Relaxed point defects in KTeBiO6 (P312)

Each is one defect in a periodic cell, named by the atoms that it adds and removes. Nearby atoms may have rearranged, and its site needn't be the most stable one. Unless it was free, the lattice is the bulk crystal's, which may come from another functional.

K in place of one O atom (Bi8K9O47Te8, charge +2, atomic moments summing to 0.8 μB), loosely relaxed in r2SCAN:
72
Lattice="-5.4116 -9.3732 0 -10.8233 0 0 0 0 -11.8773" pbc="T T T"
K -5.324 -6.117 -11.734
O -3.567 -2.838 -10.219
O -6.611 -1.567 -10.153
O -9.114 -2.648 -10.111
O -14.205 -9.266 -9.956
O -11.635 -7.404 -9.969
O -11.265 -4.736 -10.024
O -1.128 -1.705 -10.048
O -3.33 -0.067 -10.007
O -9.052 -6.331 -9.819
O -6.316 -7.318 -9.676
O -3.916 -6.3 -9.521
Bi -5.474 -3.098 -9.116
Te -2.726 -1.609 -8.973
Te -8.119 -1.449 -8.965
Bi -10.784 -3.028 -8.857
Bi -13.337 -7.756 -8.77
Te -10.712 -6.132 -8.814
Bi -8.166 -7.89 -8.69
Te -5.341 -6.556 -8.218
O -1.814 -2.906 -7.854
O -7.253 -2.829 -7.936
O -4.333 -1.816 -7.928
O -9.669 -1.592 -7.794
O -7.331 -0.12 -7.786
O -12.319 -6.26 -7.723
O -10.109 -4.683 -7.704
O -2.086 -0.254 -7.735
O -9.928 -7.477 -7.644
O -5.205 -4.808 -7.631
O -15.002 -7.679 -7.316
O -6.93 -6.869 -7.225
K -8.054 -4.601 -5.927
K -2.78 -4.571 -5.92
K -5.363 -0.13 -5.91
K -0.077 -0.107 -5.842
O -6.397 -7.475 -4.194
O -3.831 -6.482 -4.228
O -11.571 -4.814 -4.157
O -5.967 -4.741 -4.223
O -11.767 -7.579 -4.146
O -9.303 -6.327 -4.121
O -9.081 -2.888 -4.125
O -3.64 -2.742 -4.122
O -6.587 -1.749 -4.114
O -1.177 -1.684 -4.122
O -8.83 -0.2 -4.107
O -3.36 -0.04 -4.111
Te -5.394 -6.221 -3.142
Bi -10.895 -3.126 -3.061
Bi -13.564 -7.887 -3.05
Bi -8.148 -7.715 -3.013
Te -10.906 -6.253 -3.032
Bi -5.388 -3.088 -3
Te -8.146 -1.628 -2.975
Te -2.729 -1.469 -2.97
O -4.545 -7.529 -1.953
O -6.963 -6.28 -1.952
O -4.664 -4.81 -1.98
O -9.916 -7.457 -1.869
O -12.479 -6.48 -1.906
O -10.4 -4.794 -1.858
O -7.174 -2.904 -1.86
O -7.528 -0.165 -1.859
O -2.076 -0.01 -1.862
O -1.776 -2.724 -1.848
O -9.692 -1.86 -1.838
O -4.299 -1.668 -1.846
K -10.82 -9.271 -0.062
K -13.063 -4.569 -0.093
K -8.561 -4.512 -0.105
K -10.794 -0.261 -0.093

K in place of one Bi atom (Bi7K9O48Te8, charge -4), relaxed in r2SCAN:
72
Lattice="-5.4116 -9.3732 0 -10.8233 0 0 0 0 -11.8773" pbc="T T T"
K -10.907 -9.355 -11.753
K -16.171 -9.321 -11.756
K -13.506 -4.76 -11.756
K -8.122 -4.686 -11.813
O -4.094 -6.241 -10.194
O -8.804 -0.436 -10.153
O -6.439 -7.535 -10.092
O -11.441 -7.414 -10.147
O -11.432 -4.735 -10.06
O -6.5 -1.795 -10.063
O -9.133 -6.289 -9.979
O -6.211 -4.76 -10.005
O -8.996 -3.005 -9.977
O -3.614 -2.853 -10.032
O -1.138 -1.708 -10.032
O -3.373 -0.136 -10.03
K -13.524 -7.803 -8.901
Bi -8.128 -7.79 -8.913
Te -10.787 -6.216 -8.902
Te -5.455 -6.244 -8.947
Bi -5.431 -3.15 -8.912
Bi -10.795 -3.128 -8.908
Te -8.103 -1.603 -8.904
Te -2.707 -1.566 -8.907
O -7.106 -6.291 -7.858
O -4.789 -4.771 -7.784
O -10.014 -4.748 -7.83
O -7.219 -3.008 -7.828
O -1.782 -2.839 -7.779
O -9.715 -1.78 -7.753
O -4.27 -1.733 -7.778
O -2.065 -0.129 -7.781
O -9.825 -7.52 -7.747
O -4.815 -7.455 -7.707
O -12.149 -6.186 -7.655
O -7.395 -0.431 -7.669
K -16.176 -9.358 -6.063
K -10.861 -9.329 -6.061
K -13.559 -4.742 -6.061
K -8.111 -4.695 -6.008
O -11.73 -7.537 -4.096
O -6.323 -7.535 -4.094
O -9.252 -6.395 -4.095
O -3.844 -6.393 -4.098
O -11.488 -4.818 -4.093
O -6.071 -4.817 -4.093
O -9.03 -2.85 -4.1
O -3.612 -2.848 -4.095
O -6.547 -1.708 -4.095
O -1.134 -1.703 -4.095
O -8.781 -0.134 -4.097
O -3.368 -0.13 -4.094
Bi -13.529 -7.813 -2.976
Bi -8.116 -7.813 -2.967
Te -10.823 -6.252 -2.971
Te -5.411 -6.249 -2.97
Bi -10.825 -3.126 -2.972
Bi -5.409 -3.123 -2.967
Te -8.119 -1.565 -2.974
Te -2.704 -1.561 -2.969
O -4.502 -7.541 -1.853
O -7.46 -0.134 -1.851
O -9.913 -7.542 -1.848
O -12.391 -6.399 -1.847
O -6.978 -6.395 -1.842
O -10.165 -4.82 -1.845
O -4.749 -4.819 -1.845
O -7.211 -2.852 -1.847
O -1.799 -2.855 -1.846
O -9.689 -1.71 -1.849
O -4.273 -1.7 -1.843
O -2.038 -0.132 -1.844

K in place of one Bi atom (Bi7K9O48Te8, charge -2, atomic moments summing to 1.8 μB), loosely relaxed in r2SCAN:
72
Lattice="-5.4116 -9.3732 0 -10.8233 0 0 0 0 -11.8773" pbc="T T T"
K -16.119 -9.293 -11.761
K -13.468 -4.763 -11.769
K -8.229 -4.641 -11.838
K -10.913 -9.349 -11.737
O -4.108 -6.46 -10.413
O -6.578 -7.463 -10.292
O -6.178 -4.653 -10.181
O -11.485 -7.431 -10.087
O -11.394 -4.699 -10.068
O -3.59 -2.829 -10.06
O -9.134 -6.261 -9.974
O -1.095 -1.675 -10.007
O -3.388 -0.156 -10.044
O -8.959 -2.869 -9.907
O -6.515 -1.667 -9.858
O -8.927 -0.49 -9.87
Te -5.49 -6.212 -9.268
Bi -8.162 -7.803 -8.974
Te -10.793 -6.206 -8.909
Bi -10.803 -3.117 -8.865
Bi -5.372 -3.137 -8.935
Te -2.687 -1.555 -8.91
K -13.54 -7.779 -8.764
Te -8.062 -1.652 -8.619
O -4.676 -4.891 -8.035
O -5.049 -7.557 -7.947
O -6.976 -6.329 -7.948
O -9.982 -4.747 -7.854
O -1.779 -2.816 -7.764
O -4.237 -1.766 -7.764
O -2.063 -0.093 -7.803
O -9.791 -7.48 -7.738
O -7.109 -3.1 -7.738
O -12.147 -6.114 -7.643
O -9.691 -1.921 -7.565
O -7.495 -0.417 -7.415
K -2.767 -4.674 -6.058
K -10.774 -9.316 -6.032
K -8.13 -4.798 -5.991
K -10.775 -0.016 -6.028
O -11.747 -7.556 -4.085
O -6.35 -7.511 -4.106
O -9.256 -6.418 -4.085
O -3.84 -6.412 -4.109
O -11.486 -4.818 -4.096
O -6.05 -4.792 -4.105
O -9.036 -2.864 -4.101
O -3.619 -2.835 -4.091
O -6.538 -1.715 -4.1
O -1.124 -1.713 -4.095
O -8.784 -0.131 -4.092
O -3.345 -0.11 -4.081
Bi -13.537 -7.819 -2.979
Te -10.835 -6.26 -2.97
Te -5.41 -6.237 -2.978
Bi -10.828 -3.133 -2.984
Bi -5.401 -3.112 -2.972
Te -8.117 -1.571 -2.98
Te -2.696 -1.554 -2.963
Bi -8.114 -7.806 -2.948
O -4.498 -7.536 -1.867
O -12.412 -6.414 -1.855
O -4.74 -4.799 -1.862
O -7.188 -2.851 -1.855
O -1.781 -2.853 -1.853
O -9.904 -7.538 -1.841
O -6.985 -6.379 -1.849
O -10.192 -4.814 -1.85
O -9.686 -1.747 -1.844
O -4.276 -1.702 -1.847
O -7.483 -0.127 -1.847
O -2.029 -0.116 -1.841

K in place of one Bi atom (Bi7K9O48Te8, charge -3, atomic moments summing to 0.9 μB), loosely relaxed in r2SCAN:
72
Lattice="-5.4116 -9.3732 0 -10.8233 0 0 0 0 -11.8773" pbc="T T T"
K -13.471 -4.73 -11.759
K -8.222 -4.741 -11.824
K -16.107 -9.286 -11.74
K -10.952 -9.303 -11.711
O -4.144 -6.483 -10.52
O -6.654 -7.447 -10.348
O -6.151 -4.688 -10.236
O -3.596 -2.832 -10.069
O -8.776 -0.383 -10.07
O -9.01 -2.986 -9.969
O -6.502 -1.77 -10.039
O -1.124 -1.722 -10.025
O -3.411 -0.14 -10.007
O -11.314 -7.553 -9.795
O -9.215 -6.234 -9.833
O -11.547 -4.838 -9.822
Te -5.487 -6.256 -9.3
Bi -5.406 -3.174 -8.972
Bi -8.14 -7.798 -8.922
Bi -10.794 -3.136 -8.871
Te -8.088 -1.607 -8.864
Te -2.702 -1.572 -8.908
K -13.555 -7.685 -8.814
Te -10.767 -6.218 -8.602
O -5.051 -7.612 -8.058
O -4.644 -4.913 -8.087
O -7.026 -6.222 -8.045
O -7.162 -3.032 -7.83
O -1.774 -2.816 -7.758
O -4.261 -1.794 -7.777
O -2.048 -0.121 -7.8
O -10.028 -4.678 -7.67
O -9.692 -1.798 -7.723
O -7.431 -0.404 -7.631
O -9.638 -7.435 -7.521
O -12.09 -6.326 -7.337
K -16.149 -9.341 -6.087
K -10.855 -9.326 -6.056
K -2.788 -4.661 -6.059
K -8.039 -4.762 -6.001
O -11.725 -7.561 -4.069
O -6.348 -7.498 -4.131
O -9.261 -6.376 -4.075
O -3.829 -6.416 -4.128
O -11.516 -4.819 -4.087
O -6.018 -4.781 -4.118
O -9.03 -2.87 -4.098
O -3.622 -2.817 -4.08
O -6.54 -1.716 -4.079
O -1.137 -1.685 -4.1
O -8.775 -0.143 -4.096
O -3.369 -0.097 -4.083
Bi -13.532 -7.827 -2.981
Bi -8.115 -7.786 -2.963
Te -10.838 -6.247 -2.96
Te -5.398 -6.237 -3
Bi -10.839 -3.12 -2.997
Te -8.121 -1.579 -2.969
Te -2.703 -1.532 -2.96
Bi -5.398 -3.108 -2.942
O -4.512 -7.55 -1.891
O -6.973 -6.356 -1.878
O -4.713 -4.814 -1.873
O -1.791 -2.832 -1.852
O -9.7 -1.727 -1.857
O -9.895 -7.506 -1.817
O -12.409 -6.421 -1.836
O -10.214 -4.796 -1.839
O -7.205 -2.863 -1.836
O -4.275 -1.678 -1.829
O -7.481 -0.136 -1.841
O -2.029 -0.097 -1.844

Bi in place of one O atom (Bi9K8O47Te8, charge +1), loosely relaxed in r2SCAN:
72
Lattice="-5.4116 -9.3732 0 -10.8233 0 0 0 0 -11.8773" pbc="T T T"
K -10.828 -0.498 -11.866
K -5.407 -0.026 -11.862
K -13.018 -4.429 -11.845
Bi -5.38 -6.333 -11.49
O -14.365 -6.401 -10.473
O -6.329 -7.808 -10.303
O -3.651 -2.959 -10.169
O -3.343 -0.268 -10.155
O -11.516 -7.453 -10.129
O -11.054 -4.749 -10.131
O -1.142 -1.94 -10.095
O -14.3 -9.282 -9.989
O -8.916 -6.372 -9.995
O -9.037 -2.647 -9.962
O -6.643 -1.409 -9.97
Bi -13.37 -7.628 -9.076
Bi -8.033 -8.04 -9.024
Te -10.588 -6.207 -8.964
Bi -5.627 -3.062 -9.02
Te -2.751 -1.768 -9.025
Bi -10.752 -3.091 -8.805
Te -8.171 -1.321 -8.824
Te -5.453 -6.103 -8.203
O -12.259 -6.21 -7.971
O -9.799 -7.591 -7.885
O -4.308 -1.83 -7.903
O -2.016 -0.339 -7.913
O -12.928 -9.21 -7.767
O -9.99 -4.794 -7.766
O -1.811 -3.022 -7.838
O -9.803 -1.516 -7.756
O -7.296 -2.534 -7.665
O -14.918 -7.242 -7.585
O -6.962 -6.975 -7.464
O -5.286 -4.684 -7.05
K -5.407 -0.078 -6.067
K -5.473 -9.223 -5.977
K -2.769 -4.741 -5.97
K -7.995 -4.607 -5.968
O -11.533 -4.848 -4.193
O -9.034 -2.821 -4.17
O -1.171 -1.678 -4.208
O -9.286 -6.391 -4.081
O -3.657 -2.822 -4.097
O -3.385 -0.065 -4.101
O -11.829 -7.58 -4.041
O -6.383 -7.482 -3.99
O -6.081 -4.749 -4.021
O -6.571 -1.653 -4.05
O -8.884 -0.09 -3.971
O -3.891 -6.451 -3.936
Bi -10.864 -3.127 -3.155
Te -10.895 -6.251 -3.004
Te -8.157 -1.581 -2.952
Te -2.708 -1.512 -3.019
Bi -8.194 -7.783 -2.919
Te -5.485 -6.183 -2.917
Bi -5.409 -3.044 -2.939
Bi -13.564 -7.841 -2.837
O -10.312 -4.769 -1.924
O -1.741 -2.775 -1.937
O -9.718 -1.873 -1.872
O -2.045 -0.083 -1.866
O -9.966 -7.487 -1.814
O -12.455 -6.379 -1.822
O -4.808 -4.763 -1.758
O -7.203 -2.855 -1.832
O -4.253 -1.668 -1.841
O -7.037 -6.353 -1.732
O -7.566 -0.161 -1.735
O -4.595 -7.406 -1.582
K -8.63 -4.385 -0.014

Bi in place of one O atom (Bi9K8O47Te8, charge +3), loosely relaxed in r2SCAN:
72
Lattice="-5.4116 -9.3732 0 -10.8233 0 0 0 0 -11.8773" pbc="T T T"
K -10.804 -9.254 -11.864
Bi -5.371 -6.226 -11.79
K -8.725 -4.392 -11.839
O -3.504 -2.747 -10.373
O -6.674 -1.519 -10.264
O -9.236 -2.514 -10.106
O -14.214 -9.234 -9.979
O -11.575 -7.274 -10.026
O -11.21 -4.592 -9.986
O -3.374 -0.02 -10.048
O -6.403 -7.23 -9.872
O -1.115 -1.503 -9.872
O -3.989 -6.367 -9.85
O -9.035 -6.21 -9.726
Bi -5.543 -3.216 -9.499
Te -2.836 -1.626 -9.01
Te -8.079 -1.448 -8.983
Bi -13.27 -7.757 -8.876
Te -10.735 -6.003 -8.781
Bi -8.283 -7.896 -8.695
Bi -10.822 -2.891 -8.742
Te -5.351 -6.542 -8.387
O -7.234 -2.882 -8.101
O -4.496 -1.959 -8.121
O -7.26 -0.084 -7.854
O -12.43 -6.166 -7.82
O -5.152 -4.843 -7.78
O -1.904 -2.888 -7.837
O -9.593 -1.528 -7.723
O -2.372 -0.262 -7.653
O -10.014 -7.39 -7.623
O -10.19 -4.594 -7.598
O -14.984 -7.642 -7.509
O -6.886 -6.945 -7.354
K -2.868 -4.59 -5.97
K -7.93 -4.543 -6.042
K -5.29 -0.257 -6.019
K -0.118 -0.027 -5.898
O -11.547 -4.895 -4.191
O -9.06 -2.875 -4.19
O -1.199 -1.727 -4.165
O -11.721 -7.648 -4.068
O -6.573 -1.733 -4.058
O -6.368 -7.513 -4.003
O -3.818 -6.512 -4.001
O -9.221 -6.379 -4.05
O -5.97 -4.762 -4.039
O -3.657 -2.843 -4.023
O -8.867 -0.158 -4.014
O -3.379 -0.104 -4.041
Bi -10.882 -3.176 -3.148
Te -10.864 -6.277 -3.013
Te -5.399 -6.233 -3.003
Te -8.168 -1.657 -2.973
Bi -13.473 -7.932 -2.924
Bi -8.174 -7.809 -2.911
Bi -5.402 -3.045 -2.885
Te -2.697 -1.535 -2.938
O -10.352 -4.8 -1.896
O -1.719 -2.787 -1.868
O -9.713 -1.929 -1.878
O -9.916 -7.473 -1.793
O -12.439 -6.472 -1.847
O -7.22 -2.958 -1.845
O -4.252 -1.684 -1.768
O -7.541 -0.24 -1.774
O -2.012 -0.078 -1.826
O -6.915 -6.385 -1.702
O -4.755 -4.841 -1.722
O -4.513 -7.449 -1.633
K -12.971 -4.527 -0.001
K -10.711 -0.513 -0.002

Bi in place of one O atom (Bi9K8O47Te8, charge +5), loosely relaxed in r2SCAN:
72
Lattice="-5.4116 -9.3732 0 -10.8233 0 0 0 0 -11.8773" pbc="T T T"
K -13.053 -4.363 -11.858
O -11.598 -7.434 -10.081
O -6.396 -7.227 -10.086
O -6.591 -1.829 -10.088
O -8.764 -0.076 -10.053
O -3.931 -6.477 -10.025
O -9.129 -2.792 -9.972
O -1.141 -1.821 -9.981
O -3.331 -0.121 -9.995
O -9.126 -6.263 -9.891
O -11.353 -4.714 -9.949
O -3.668 -2.834 -9.88
Bi -13.319 -7.858 -8.983
Te -8.151 -1.549 -8.919
Bi -8.196 -7.812 -8.849
Te -10.774 -6.157 -8.84
Te -2.628 -1.516 -8.833
Bi -10.814 -3.088 -8.708
Bi -5.383 -2.81 -8.704
Te -5.317 -6.521 -8.645
O -4.927 -4.787 -8.086
O -7.29 -0.167 -7.891
O -12.422 -6.371 -7.831
O -7.219 -2.872 -7.765
O -1.896 -0.038 -7.828
O -15.064 -7.652 -7.667
O -9.925 -7.497 -7.727
O -9.637 -1.643 -7.702
O -6.883 -6.612 -7.612
O -10.207 -4.778 -7.614
O -1.773 -2.76 -7.632
O -4.186 -1.545 -7.627
K -8.159 -4.728 -5.87
K -2.723 -4.717 -5.909
K -10.887 -9.254 -5.839
K -10.82 -0.004 -5.844
O -5.933 -4.718 -4.249
O -6.53 -7.457 -4.139
O -3.861 -6.628 -4.13
O -11.581 -4.831 -4.102
O -9.077 -2.87 -4.134
O -3.594 -2.81 -4.103
O -6.599 -1.682 -4.099
O -1.16 -1.651 -4.136
O -3.421 -0.061 -4.073
O -11.785 -7.562 -3.99
O -9.329 -6.299 -3.966
O -8.888 -0.168 -3.956
Te -5.453 -6.223 -3.227
Bi -10.892 -3.117 -3.076
Bi -5.375 -3.017 -3.04
Te -2.699 -1.477 -2.98
Bi -13.521 -7.938 -2.877
Bi -8.28 -7.764 -2.917
Te -10.961 -6.212 -2.89
Te -8.148 -1.66 -2.937
O -4.711 -4.865 -1.948
O -7.134 -2.976 -1.893
O -7.489 -9.369 -1.836
O -12.577 -6.432 -1.78
O -6.934 -6.275 -1.835
O -10.485 -4.746 -1.765
O -1.728 -2.665 -1.833
O -9.653 -1.953 -1.789
O -4.264 -1.695 -1.841
O -4.642 -7.475 -1.749
O -9.987 -7.435 -1.719
O -7.518 -0.238 -1.748
Bi -5.38 -6.136 -0.231
K -8.64 -4.394 -0.069
K -10.867 -0.487 -0.054
K -5.385 -0.037 -0.012

Bi in place of one O atom (Bi9K8O47Te8, charge +2, atomic moments summing to 0.9 μB), loosely relaxed in r2SCAN:
72
Lattice="-5.4116 -9.3732 0 -10.8233 0 0 0 0 -11.8773" pbc="T T T"
K -10.903 -0.543 -11.865
K -5.396 -0.095 -11.871
K -13.063 -4.357 -11.828
Bi -5.369 -6.33 -11.658
O -14.39 -6.425 -10.542
O -6.299 -7.725 -10.281
O -11.527 -7.512 -10.164
O -14.266 -9.35 -10.068
O -8.966 -6.411 -10.061
O -11.102 -4.785 -10.125
O -1.196 -2.043 -10.073
O -3.336 -0.336 -10.085
O -9.029 -2.711 -9.938
O -6.608 -1.51 -9.889
O -3.691 -3.053 -9.845
Bi -13.395 -7.65 -9.159
Bi -8.022 -8.015 -9.061
Te -10.612 -6.263 -8.996
Te -2.677 -1.726 -8.88
Bi -10.749 -3.159 -8.787
Te -8.214 -1.346 -8.834
Bi -5.533 -2.897 -8.623
Te -5.474 -6.036 -8.404
O -12.276 -6.277 -7.998
O -9.784 -7.619 -7.913
O -1.87 -0.247 -7.931
O -12.989 -9.219 -7.803
O -9.998 -4.862 -7.779
O -9.832 -1.535 -7.779
O -4.169 -7.194 -7.747
O -1.739 -2.959 -7.705
O -4.187 -1.632 -7.665
O -6.969 -6.828 -7.585
O -7.365 -2.529 -7.559
O -5.23 -4.641 -7.155
K -10.895 -9.239 -5.972
K -5.399 -9.187 -5.968
K -13.55 -4.828 -5.952
K -8.074 -4.717 -5.921
O -11.532 -4.829 -4.172
O -9.025 -2.824 -4.171
O -1.153 -1.649 -4.206
O -6.436 -7.477 -4.051
O -9.312 -6.379 -4.056
O -6.056 -4.748 -4.098
O -3.629 -2.828 -4.125
O -6.559 -1.651 -4.079
O -3.408 -0.063 -4.101
O -11.835 -7.548 -4.021
O -3.895 -6.508 -3.985
O -8.861 -0.093 -3.977
Bi -10.855 -3.105 -3.149
Te -10.914 -6.225 -2.965
Te -5.495 -6.198 -3.004
Bi -5.394 -3.051 -2.99
Te -8.135 -1.586 -2.962
Te -2.699 -1.507 -3.036
Bi -8.223 -7.781 -2.919
Bi -13.559 -7.853 -2.826
O -10.337 -4.745 -1.89
O -7.173 -2.871 -1.858
O -1.728 -2.747 -1.933
O -9.689 -1.868 -1.867
O -4.245 -1.697 -1.864
O -2.063 -0.07 -1.867
O -9.982 -7.474 -1.791
O -12.493 -6.362 -1.806
O -7.027 -6.343 -1.776
O -4.797 -4.799 -1.825
O -7.534 -0.172 -1.742
O -4.625 -7.44 -1.633
K -8.601 -4.384 -0.042

Bi in place of one O atom (Bi9K8O47Te8, charge +4, atomic moments summing to 0.8 μB), loosely relaxed in r2SCAN:
72
Lattice="-5.4116 -9.3732 0 -10.8233 0 0 0 0 -11.8773" pbc="T T T"
K -8.689 -4.409 -11.874
O -3.55 -2.834 -10.193
O -6.694 -1.567 -10.199
O -3.347 -0.08 -10.053
O -14.253 -9.309 -9.985
O -11.612 -7.351 -10.039
O -6.411 -7.207 -9.978
O -11.29 -4.66 -9.954
O -9.205 -2.639 -10.032
O -1.139 -1.696 -9.951
O -3.972 -6.41 -9.915
O -9.098 -6.247 -9.804
Bi -5.497 -3.051 -9.194
Bi -13.315 -7.794 -8.906
Te -2.755 -1.587 -8.934
Te -8.149 -1.471 -8.937
Bi -8.255 -7.87 -8.779
Te -10.768 -6.086 -8.794
Bi -10.829 -2.996 -8.714
Te -5.353 -6.539 -8.495
O -7.242 -2.851 -7.95
O -4.396 -1.776 -7.952
O -5.062 -4.838 -7.868
O -12.435 -6.259 -7.804
O -7.322 -0.107 -7.838
O -9.985 -7.464 -7.676
O -1.871 -2.841 -7.743
O -9.648 -1.583 -7.698
O -2.148 -0.17 -7.742
O -15.044 -7.655 -7.567
O -10.196 -4.692 -7.598
O -6.914 -6.804 -7.472
K -8.024 -4.623 -5.957
K -2.815 -4.637 -5.933
K -5.369 -0.115 -5.94
K -0.073 -0.014 -5.869
O -11.544 -4.86 -4.167
O -9.053 -2.873 -4.152
O -1.175 -1.692 -4.152
O -11.718 -7.616 -4.057
O -6.414 -7.483 -4.063
O -3.817 -6.56 -4.065
O -5.935 -4.734 -4.118
O -6.577 -1.708 -4.057
O -3.381 -0.077 -4.057
O -9.241 -6.334 -4.029
O -3.626 -2.819 -4.047
O -8.872 -0.166 -3.981
Te -5.397 -6.222 -3.1
Bi -10.877 -3.144 -3.118
Te -10.884 -6.243 -2.984
Te -2.69 -1.501 -2.954
Bi -13.463 -7.938 -2.926
Bi -8.198 -7.782 -2.922
Bi -5.38 -3.025 -2.934
Te -8.152 -1.66 -2.941
O -10.401 -4.776 -1.85
O -1.715 -2.73 -1.855
O -9.927 -7.447 -1.778
O -12.477 -6.455 -1.844
O -6.897 -6.333 -1.758
O -4.711 -4.845 -1.812
O -7.172 -2.961 -1.84
O -9.681 -1.938 -1.829
O -4.246 -1.673 -1.79
O -7.52 -0.231 -1.76
O -2.024 -0.034 -1.835
O -4.544 -7.452 -1.678
Bi -5.348 -6.199 -0.069
K -10.804 -9.292 -0.004
K -12.966 -4.476 -0.019
K -10.791 -0.503 -0.023

Bi in place of one Te atom (Bi9K8O48Te7, charge -1), relaxed in r2SCAN:
72
Lattice="-5.4116 -9.3732 0 -10.8233 0 0 0 0 -11.8773" pbc="T T T"
K -16.225 -9.367 -11.835
K -8.118 -4.701 -11.834
K -2.719 -4.682 -11.834
K -5.415 -0.004 -11.837
O -6.495 -7.59 -10.153
O -14.54 -6.518 -10.154
O -6.035 -4.648 -10.148
O -11.719 -7.55 -10.03
O -9.271 -6.396 -10.031
O -11.478 -4.799 -10.036
O -9.047 -2.856 -10.033
O -3.609 -2.841 -10.029
O -6.543 -1.693 -10.027
O -1.125 -1.724 -10.036
O -8.766 -0.146 -10.035
O -3.388 -0.143 -10.028
Bi -13.507 -7.827 -8.913
Bi -8.146 -7.828 -8.912
Bi -5.414 -6.254 -8.914
Te -10.828 -6.249 -8.909
Bi -10.826 -3.126 -8.909
Bi -5.411 -3.102 -8.907
Te -8.117 -1.565 -8.909
Te -2.705 -1.565 -8.908
O -9.931 -7.548 -7.79
O -12.385 -6.396 -7.789
O -10.175 -4.8 -7.782
O -1.774 -2.851 -7.778
O -7.212 -2.838 -7.784
O -9.699 -1.725 -7.784
O -4.278 -1.692 -7.788
O -7.44 -0.138 -7.792
O -2.056 -0.142 -7.787
O -15.163 -7.596 -7.679
O -7.113 -6.514 -7.677
O -4.79 -4.654 -7.674
K -5.424 -9.369 -5.985
K -13.531 -4.7 -5.984
K -8.108 -4.685 -5.986
K -5.413 -0.002 -5.983
O -11.748 -7.535 -4.094
O -6.336 -7.537 -4.093
O -9.25 -6.408 -4.093
O -3.836 -6.406 -4.093
O -11.473 -4.806 -4.095
O -6.064 -4.806 -4.093
O -9.043 -2.848 -4.094
O -3.63 -2.847 -4.093
O -6.543 -1.721 -4.094
O -1.132 -1.722 -4.094
O -8.767 -0.12 -4.095
O -3.356 -0.12 -4.095
Bi -13.53 -7.811 -2.972
Bi -8.117 -7.812 -2.971
Te -10.825 -6.25 -2.97
Te -5.413 -6.25 -2.972
Bi -10.824 -3.125 -2.971
Bi -5.412 -3.126 -2.971
Te -8.118 -1.563 -2.971
Te -2.706 -1.563 -2.971
O -4.489 -7.536 -1.852
O -6.988 -6.405 -1.851
O -4.76 -4.807 -1.852
O -9.898 -7.534 -1.846
O -12.399 -6.408 -1.847
O -10.175 -4.806 -1.847
O -7.193 -2.846 -1.847
O -1.78 -2.846 -1.846
O -9.693 -1.722 -1.848
O -4.282 -1.721 -1.848
O -7.468 -0.119 -1.848
O -2.056 -0.12 -1.848

Te in place of one O atom (Bi8K8O47Te9, charge +2), loosely relaxed in r2SCAN:
72
Lattice="-5.4116 -9.3732 0 -10.8233 0 0 0 0 -11.8773" pbc="T T T"
O -2.97 -2.794 -10.388
O -6.386 -1.763 -10.165
O -11.932 -7.132 -10.051
O -11.263 -4.39 -10.071
O -3.462 -0.135 -10.115
O -9.264 -6.21 -10.039
O -8.847 -2.899 -10.031
O -6.632 -7.416 -9.943
O -0.928 -1.182 -9.854
O -8.524 -0.041 -9.881
O -4.044 -6.609 -9.822
Bi -4.956 -3.383 -9.847
Te -10.945 -5.96 -8.999
Te -7.947 -4.58 -9.044
Te -2.656 -1.543 -9.006
Bi -8.452 -7.896 -8.897
Bi -10.711 -2.71 -8.931
Te -7.771 -1.465 -8.932
Te -5.478 -6.619 -8.648
Bi -13.39 -7.784 -8.427
O -4.266 -2.16 -8.212
O -5.239 -4.873 -8.087
O -9.606 -4.593 -8.024
O -7.229 -3.144 -7.97
O -10.181 -7.383 -7.888
O -7.407 -6.245 -7.811
O -1.615 -2.662 -7.773
O -9.408 -1.598 -7.795
O -12.227 -5.675 -7.736
O -6.965 -0.364 -7.705
O -2.418 -0.102 -7.688
O -4.881 -7.797 -7.424
K -2.834 -4.442 -5.867
K -5.148 -0.371 -5.849
K -0.198 -0.27 -5.768
K -8.057 -4.631 -5.6
O -11.701 -7.647 -4.206
O -6.305 -7.541 -4.073
O -9.194 -6.478 -4.098
O -3.818 -6.392 -4.133
O -11.466 -4.879 -4.141
O -9.147 -2.893 -4.052
O -6.622 -1.828 -4.053
O -8.841 -0.209 -4.14
O -6.021 -4.808 -4.014
O -3.717 -2.809 -3.97
O -1.233 -1.832 -3.996
O -3.318 -0.164 -3.98
Bi -13.522 -7.885 -3.118
Te -10.813 -6.35 -3.057
Bi -8.057 -7.858 -2.914
Te -5.357 -6.265 -2.943
Bi -10.915 -3.213 -2.914
Te -8.204 -1.619 -2.948
Bi -5.456 -3.127 -2.835
Te -2.748 -1.597 -2.797
O -4.39 -7.531 -1.874
O -12.369 -6.577 -1.939
O -7.559 -0.152 -1.883
O -9.858 -7.546 -1.845
O -6.912 -6.479 -1.788
O -10.293 -4.909 -1.846
O -7.26 -2.864 -1.771
O -9.757 -1.807 -1.797
O -4.774 -4.828 -1.745
O -1.843 -2.937 -1.733
O -4.338 -1.719 -1.686
O -2.031 -0.155 -1.728
K -8.269 -4.789 -0.384
K -13.305 -5.05 -0.062
K -16.021 -9.213 -0.022
K -11.075 -9.152 -0.047
